Relaxed structures: Pnma CaSnO3(100) on R-3c LaAlO3(10-14)

1 cell of CaSnO3(100) on 1 of LaAlO3(10-14), with [001] along [1-210]; the film is strained by −2.9% and −4.2% in the plane and +2.7% along its normal. The learned potential PET-MAD placed the film on the substrate, for up to three pairs of terminations. DFT then relaxed up to 6 Å on each side of the interface, with the rest of the substrate held and the rest of the film rigid, and the same atoms of each slab alone.

The interface (14 Al, 14 Ca, 14 La, 84 O and 14 Sn atoms), relaxed in r2SCAN+rVV10:
140
Lattice="5.3496 0 0 0 7.5583 0 0 0 51.84" pbc="T T F"
O 4.331 3.742 6.815
O 4.316 7.544 6.859
O 2.484 1.871 7.723
La 5.292 1.87 7.816
O 2.603 5.635 7.783
La 5.268 5.641 7.78
Al 2.841 3.738 7.905
Al 2.821 7.549 7.928
O 1.249 7.492 9.005
O 1.307 3.794 9.081
O 3.935 3.668 9.332
O 3.873 0.053 9.399
O 0.126 1.863 10.541
Al 5.344 3.751 10.522
La 2.647 5.626 10.519
O 5.26 5.645 10.502
Al 0.007 7.535 10.521
La 2.646 1.879 10.566
O 1.434 7.44 11.763
O 4.011 3.67 11.876
O 1.331 3.849 11.865
O 4.123 0.06 11.983
La 0 1.868 13.197
O 2.524 1.868 13.197
Al 2.675 3.758 13.197
La 0 5.647 13.197
O 2.825 5.647 13.197
Al 2.675 7.537 13.197
O 4.087 3.655 14.456
O 1.262 7.434 14.456
O 3.937 0.089 14.607
O 1.413 3.868 14.607
O 0.15 1.875 15.866
La 2.675 1.875 15.866
Al 0 3.765 15.866
La 2.675 5.654 15.866
O 5.199 5.654 15.866
Al 0 7.544 15.866
O 3.937 3.662 17.126
O 1.413 7.441 17.126
O 4.087 0.096 17.276
O 1.262 3.875 17.276
La 0 1.882 18.536
O 2.524 1.882 18.536
Al 2.675 3.772 18.536
La 0 5.662 18.536
O 2.825 5.662 18.536
Al 2.675 7.551 18.536
O 4.086 3.658 19.796
O 1.303 7.442 19.848
O 3.978 0.115 19.9
O 1.409 3.888 19.951
O 0.177 1.887 21.206
La 2.679 1.885 21.198
Al 5.347 3.793 21.202
La 2.673 5.672 21.237
O 5.175 5.666 21.198
Al 5.331 7.542 21.201
O 3.986 0.142 22.518
O 3.934 3.635 22.459
O 1.256 3.938 22.648
O 1.306 7.406 22.589
La 0.003 1.888 23.743
O 2.931 5.671 23.818
O 2.404 1.893 23.861
Al 2.682 3.807 23.919
La 0.008 5.678 23.906
Al 2.691 7.538 23.921
O 4.108 0.326 25.11
O 4.13 3.472 25.079
O 1.501 4.054 25.423
O 1.476 7.294 25.394
Ca 2.703 1.901 26.277
O 4.747 5.674 26.448
Sn 5.283 3.792 26.744
Sn 5.278 7.556 26.749
O 0.524 1.894 26.886
Ca 2.521 5.678 26.878
O 3.635 0.452 27.875
O 3.636 3.345 27.868
O 0.975 4.205 28.443
O 0.979 7.141 28.439
Ca 5.196 1.898 29.238
O 3.235 5.675 29.269
Sn 2.624 3.793 29.589
Sn 2.625 7.557 29.591
O 2.011 1.896 29.86
Ca 0.038 5.675 29.971
O 4.273 0.419 30.758
O 4.271 3.374 30.757
O 1.599 4.203 31.338
O 1.599 7.149 31.339
Ca 2.722 1.897 32.128
O 4.7 5.675 32.243
Sn 5.301 0.006 32.503
Sn 5.302 3.786 32.502
O 0.553 1.896 32.76
Ca 2.532 5.676 32.877
O 3.654 0.423 33.666
O 3.653 3.37 33.666
O 0.979 4.201 34.255
O 0.98 7.15 34.255
Ca 5.207 1.897 35.044
O 3.228 5.676 35.16
Sn 2.627 0.007 35.42
Sn 2.627 3.786 35.419
O 2.026 1.897 35.677
Ca 0.048 5.676 35.793
O 4.274 0.423 36.583
O 4.275 3.369 36.584
O 1.599 4.203 37.172
O 1.599 7.149 37.172
Ca 2.722 1.897 37.962
O 4.7 5.675 38.077
Sn 5.301 0.006 38.337
Sn 5.302 3.786 38.335
O 0.553 1.896 38.594
Ca 2.532 5.676 38.71
O 3.654 0.423 39.5
O 3.653 3.37 39.5
O 1.005 4.2 40.062
O 1.006 7.151 40.062
Ca 5.228 1.897 40.861
O 3.226 5.676 41.013
Sn 2.628 0.011 41.268
Sn 2.628 3.781 41.267
Ca 0.088 5.676 41.545
O 2.05 1.896 41.575
O 4.356 0.312 42.319
O 4.355 3.478 42.321
O 1.557 4.226 42.986
O 1.558 7.124 42.984
Ca 2.716 1.899 43.963
Sn 5.255 0.031 44.141
Sn 5.256 3.762 44.141
O 0.576 1.897 44.543
Ca 2.558 5.678 44.673
O 0.226 5.676 44.835
O 3.539 0.11 45.056
O 3.538 3.689 45.056

The strained slab of Pnma CaSnO3(100) alone (14 Ca, 42 O and 14 Sn atoms), relaxed in r2SCAN+rVV10:
70
Lattice="5.3496 0 0 0 7.5583 0 0 0 33.6" pbc="T T F"
O 1.71 3.895 7.166
O 1.71 7.457 7.166
O 5.06 1.896 7.429
Ca 2.684 1.897 7.532
O 4.683 5.676 7.674
Sn 0.003 3.818 8.087
Sn 0.003 7.533 8.088
Ca 2.54 5.676 8.257
O 3.697 0.438 9.23
O 3.697 3.355 9.23
O 0.901 4.09 9.906
O 0.901 7.261 9.906
O 3.211 5.675 10.645
Ca 5.168 1.896 10.657
Sn 2.632 0.001 10.956
Sn 2.632 3.791 10.955
O 2.033 1.896 11.204
Ca 0.032 5.676 11.368
O 4.256 0.423 12.156
O 4.255 3.37 12.156
O 1.604 4.203 12.722
O 1.604 7.149 12.723
Ca 2.727 1.897 13.512
O 4.705 5.675 13.627
Sn 5.306 0.006 13.887
Sn 5.306 3.786 13.885
O 0.558 1.896 14.144
Ca 2.537 5.676 14.26
O 3.658 3.37 15.05
O 3.659 0.423 15.05
O 0.984 4.201 15.639
O 0.985 7.15 15.639
Ca 5.212 1.897 16.428
O 3.233 5.676 16.544
Sn 2.632 0.007 16.804
Sn 2.632 3.786 16.802
O 2.03 1.897 17.061
Ca 0.053 5.676 17.177
O 4.279 0.423 17.966
O 4.28 3.369 17.968
O 1.604 4.203 18.555
O 1.604 7.149 18.556
Ca 2.727 1.897 19.345
O 4.705 5.675 19.461
Sn 5.306 0.006 19.721
Sn 5.306 3.786 19.719
O 0.558 1.896 19.978
Ca 2.537 5.676 20.094
O 3.659 0.423 20.884
O 3.658 3.37 20.884
O 1.01 4.2 21.445
O 1.011 7.151 21.445
Ca 5.233 1.897 22.245
O 3.231 5.676 22.397
Sn 2.633 0.011 22.651
Sn 2.632 3.781 22.65
Ca 0.093 5.676 22.929
O 2.055 1.896 22.959
O 4.361 0.312 23.703
O 4.36 3.478 23.705
O 1.562 4.226 24.369
O 1.562 7.124 24.368
Ca 2.72 1.899 25.347
Sn 5.26 0.031 25.525
Sn 5.261 3.762 25.525
O 0.581 1.897 25.927
Ca 2.563 5.678 26.057
O 0.23 5.676 26.219
O 3.544 0.11 26.44
O 3.543 3.689 26.44

The interface (14 Al, 14 Ca, 14 La, 84 O and 14 Sn atoms), relaxed in r2SCAN+rVV10:
140
Lattice="5.3496 0 0 0 7.5583 0 0 0 51.2" pbc="T T F"
O 1.676 3.75 6.507
O 3.669 7.53 6.509
O 0.037 1.844 7.48
La 2.666 1.843 7.457
La 2.683 5.625 7.456
O 5.315 5.625 7.478
Al 0.211 3.741 7.598
Al 5.137 7.52 7.599
O 3.907 3.704 8.607
O 1.441 7.483 8.612
O 4.159 0.001 9.108
O 1.188 3.781 9.107
La 0.007 1.851 10.211
O 2.598 1.855 10.184
Al 2.676 3.744 10.19
O 2.753 5.633 10.185
La 5.341 5.63 10.211
Al 2.672 7.523 10.191
O 4.128 3.674 11.404
O 1.222 7.453 11.405
O 3.88 0.045 11.672
O 1.469 3.824 11.672
O 0.15 1.861 12.866
La 2.675 1.861 12.866
Al 0 3.75 12.866
La 2.675 5.64 12.866
O 5.199 5.64 12.866
Al 0 7.53 12.866
O 3.937 3.647 14.126
O 1.413 7.427 14.126
O 4.087 0.081 14.276
O 1.262 3.861 14.276
La 0 1.868 15.536
O 2.524 1.868 15.536
Al 2.675 3.758 15.536
La 0 5.647 15.536
O 2.825 5.647 15.536
Al 2.675 7.537 15.536
O 4.087 3.655 16.795
O 1.262 7.434 16.795
O 3.937 0.089 16.945
O 1.413 3.868 16.945
O 0.15 1.875 18.205
La 2.675 1.875 18.205
Al 0 3.765 18.205
La 2.675 5.654 18.205
O 5.199 5.654 18.205
Al 0 7.544 18.205
O 3.979 3.655 19.518
O 1.411 7.43 19.466
O 4.083 0.102 19.621
O 1.305 3.886 19.567
Al 2.673 0.007 20.872
O 2.5 1.88 20.867
La 5.348 1.887 20.907
Al 2.655 3.755 20.87
La 0.004 5.658 20.867
O 2.852 5.659 20.875
O 1.26 7.407 22.129
O 1.308 3.914 22.185
O 3.933 0.151 22.316
O 3.978 3.619 22.261
La 2.678 5.661 23.412
O 0.256 1.884 23.487
O 5.078 5.664 23.53
Al 0.007 0.02 23.589
La 2.683 1.89 23.576
Al 0.016 3.751 23.59
O 1.435 4.096 24.776
O 1.455 7.244 24.75
O 4.173 0.267 25.091
O 4.154 3.507 25.067
Ca 0.028 5.67 25.945
O 2.073 1.886 26.117
Sn 2.608 0.005 26.414
Sn 2.604 3.769 26.418
Ca 5.196 1.89 26.546
O 3.199 5.666 26.555
O 0.96 4.223 27.544
O 0.961 7.115 27.537
O 3.65 0.418 28.113
O 3.653 3.354 28.11
O 0.56 1.887 28.938
Ca 2.521 5.668 28.907
Sn 5.299 0.005 29.258
Sn 5.3 3.77 29.261
O 4.686 5.667 29.529
Ca 2.713 1.887 29.641
O 1.598 4.189 30.427
O 1.597 7.145 30.426
O 4.274 0.415 31.007
O 4.274 3.361 31.008
Ca 0.047 5.667 31.797
O 2.025 1.887 31.912
Sn 2.626 3.777 32.172
Sn 2.627 7.556 32.171
O 3.228 5.667 32.429
Ca 5.206 1.888 32.546
O 0.979 4.193 33.335
O 0.978 7.14 33.335
O 3.654 0.413 33.925
O 3.655 3.362 33.924
Ca 2.532 5.667 34.713
O 0.554 1.888 34.83
Sn 5.302 3.777 35.09
Sn 5.302 7.557 35.088
O 4.7 5.667 35.346
Ca 2.723 1.888 35.462
O 1.599 4.194 36.252
O 1.6 7.139 36.253
O 4.274 0.415 36.841
O 4.274 3.361 36.842
Ca 0.047 5.667 37.631
O 2.025 1.887 37.746
Sn 2.626 3.777 38.006
Sn 2.627 7.556 38.004
O 3.228 5.667 38.263
Ca 5.206 1.888 38.379
O 0.979 4.193 39.169
O 0.978 7.14 39.169
O 3.679 0.412 39.731
O 3.681 3.364 39.731
Ca 2.553 5.667 40.53
O 0.551 1.888 40.682
Sn 5.303 3.782 40.937
Sn 5.302 7.551 40.936
Ca 2.763 1.888 41.215
O 4.725 5.667 41.244
O 1.682 4.083 41.988
O 1.68 7.248 41.99
O 4.231 0.438 42.655
O 4.232 3.336 42.654
Ca 0.041 5.67 43.633
Sn 2.581 3.802 43.81
Sn 2.581 7.532 43.81
O 3.251 5.667 44.212
Ca 5.233 1.89 44.342
O 2.9 1.888 44.505
O 0.864 3.88 44.725
O 0.863 7.459 44.725

The interface (14 Al, 14 Ca, 14 La, 84 O and 14 Sn atoms), relaxed in r2SCAN+rVV10:
140
Lattice="5.3496 0 0 0 7.5583 0 0 0 51.2" pbc="T T F"
O 3.652 3.746 6.505
O 1.693 7.523 6.502
O 0.055 1.879 7.465
La 2.665 1.887 7.469
La 2.684 5.663 7.469
O 5.296 5.656 7.467
Al 5.129 3.759 7.589
Al 0.22 7.539 7.589
O 3.93 0.034 8.647
O 1.417 3.813 8.652
O 4.14 3.696 9.079
O 1.208 7.476 9.078
La 0.002 1.863 10.217
O 2.571 1.865 10.195
Al 2.689 3.753 10.201
O 2.78 5.645 10.194
La 5.347 5.641 10.218
Al 2.66 7.532 10.2
O 4.055 0.058 11.491
O 1.296 3.838 11.493
O 3.959 3.661 11.601
O 1.392 7.439 11.602
O 0.15 1.861 12.876
La 2.675 1.861 12.876
Al 0 3.75 12.876
La 2.675 5.64 12.876
O 5.199 5.64 12.876
Al 0 7.53 12.876
O 3.937 3.647 14.136
O 1.413 7.427 14.136
O 4.087 0.081 14.286
O 1.262 3.861 14.286
La 0 1.868 15.546
O 2.524 1.868 15.546
Al 2.675 3.758 15.546
La 0 5.647 15.546
O 2.825 5.647 15.546
Al 2.675 7.537 15.546
O 4.087 3.655 16.805
O 1.262 7.434 16.805
O 3.937 0.089 16.955
O 1.413 3.868 16.955
O 0.15 1.875 18.215
La 2.675 1.875 18.215
Al 0 3.765 18.215
La 2.675 5.654 18.215
O 5.199 5.654 18.215
Al 0 7.544 18.215
O 3.971 3.723 19.517
O 1.421 7.506 19.466
O 4.099 0.023 19.639
O 1.292 3.8 19.586
La 0.003 1.893 20.884
O 2.72 1.874 20.884
Al 2.66 3.781 20.877
La 0.004 5.663 20.911
O 2.64 5.654 20.876
Al 2.675 7.528 20.879
O 1.248 0.074 22.127
O 1.324 3.677 22.205
O 3.996 3.868 22.255
O 3.922 7.428 22.334
La 2.68 1.882 23.418
O 5.107 1.872 23.53
O 0.224 5.653 23.501
Al 0.018 3.788 23.598
La 2.681 5.647 23.571
Al 0.006 7.515 23.596
O 1.466 0.285 24.747
O 1.432 3.441 24.788
O 4.146 4.017 25.064
O 4.183 7.279 25.105
Ca 0.029 1.862 25.951
O 2.077 5.649 26.116
Sn 2.603 3.766 26.425
Sn 2.611 7.53 26.419
Ca 5.198 5.642 26.546
O 3.199 1.87 26.565
O 0.962 0.418 27.539
O 0.96 3.312 27.55
O 3.655 4.184 28.113
O 3.648 7.118 28.12
Ca 2.521 1.865 28.913
O 0.561 5.646 28.941
Sn 5.3 3.765 29.265
Sn 5.3 7.529 29.262
O 4.687 1.868 29.533
Ca 2.713 5.648 29.646
O 1.597 0.389 30.431
O 1.598 3.345 30.432
O 4.274 4.174 31.012
O 4.274 7.12 31.013
Ca 0.047 1.868 31.802
O 2.026 5.646 31.918
Sn 2.627 3.757 32.176
Sn 2.627 7.536 32.177
O 3.228 1.867 32.434
Ca 5.207 5.647 32.551
O 0.98 0.394 33.34
O 0.979 3.341 33.34
O 3.654 4.172 33.93
O 3.655 7.121 33.929
Ca 2.533 1.868 34.718
O 0.554 5.647 34.835
Sn 5.302 3.757 35.093
Sn 5.302 7.536 35.094
O 4.701 1.868 35.352
Ca 2.723 5.647 35.467
O 1.6 0.394 36.257
O 1.6 3.34 36.258
O 4.274 4.174 36.846
O 4.274 7.12 36.847
Ca 0.047 1.868 37.636
O 2.026 5.646 37.751
Sn 2.627 3.757 38.009
Sn 2.627 7.536 38.011
O 3.228 1.867 38.268
Ca 5.207 5.647 38.385
O 0.98 0.394 39.174
O 0.979 3.341 39.174
O 3.68 4.171 39.736
O 3.682 7.123 39.736
Ca 2.554 1.868 40.535
O 0.552 5.647 40.687
Sn 5.303 3.752 40.941
Sn 5.304 7.541 40.942
O 4.725 1.867 41.249
Ca 2.763 5.647 41.219
O 1.682 0.283 41.993
O 1.681 3.449 41.995
O 4.232 4.197 42.66
O 4.233 7.095 42.659
Ca 0.041 1.871 43.638
Sn 2.581 0.002 43.815
Sn 2.581 3.733 43.816
O 3.252 1.868 44.217
Ca 5.234 5.649 44.347
O 2.901 5.647 44.51
O 0.865 0.081 44.73
O 0.864 3.66 44.73
